Relaxed structures: Au10In3 with Pt on 2 of 20 Au sites and Al on 1 of 6 In sites

The cell and atoms relaxed within their starting symmetry. The learned potential PET-MAD chose the sites of any additives.

The crystal (AlAu18In5Pt2), relaxed in r2SCAN:
{"group": "Pm", "cell": {"a": 10.536, "b": 4.79, "c": 10.564, "beta": 119.56}, "sites": [["Al", "1a", 0.908, 0, 0.2992], ["Au", "1a", 0.0516, 0, 0.8749], ["Au", "1a", 0.1221, 0, 0.1813], ["Au", "1a", 0.1984, 0, 0.4858], ["Au", "1a", 0.2772, 0, 0.7935], ["Au", "1a", 0.431, 0, 0.4105], ["Au", "1a", 0.5173, 0, 0.7222], ["Au", "1a", 0.5983, 0, 0.0299], ["Au", "1a", 0.6697, 0, 0.3295], ["Au", "1a", 0.825, 0, 0.9582], ["Au", "1b", 0.1769, 0.5, 0.0454], ["Au", "1b", 0.3345, 0.5, 0.6653], ["Au", "1b", 0.4112, 0.5, 0.9749], ["Au", "1b", 0.4822, 0.5, 0.2769], ["Au", "1b", 0.5682, 0.5, 0.5882], ["Au", "1b", 0.7271, 0.5, 0.2041], ["Au", "1b", 0.7914, 0.5, 0.5077], ["Au", "1b", 0.8739, 0.5, 0.823], ["Au", "1b", 0.9485, 0.5, 0.1266], ["In", "1a", 0.364, 0, 0.1047], ["In", "1a", 0.7467, 0, 0.6352], ["In", "1b", 0.0954, 0.5, 0.7192], ["In", "1b", 0.2531, 0.5, 0.3633], ["In", "1b", 0.6366, 0.5, 0.8939], ["Pt", "1a", 0.9737, 0, 0.5666], ["Pt", "1b", 0.0178, 0.5, 0.42]]}
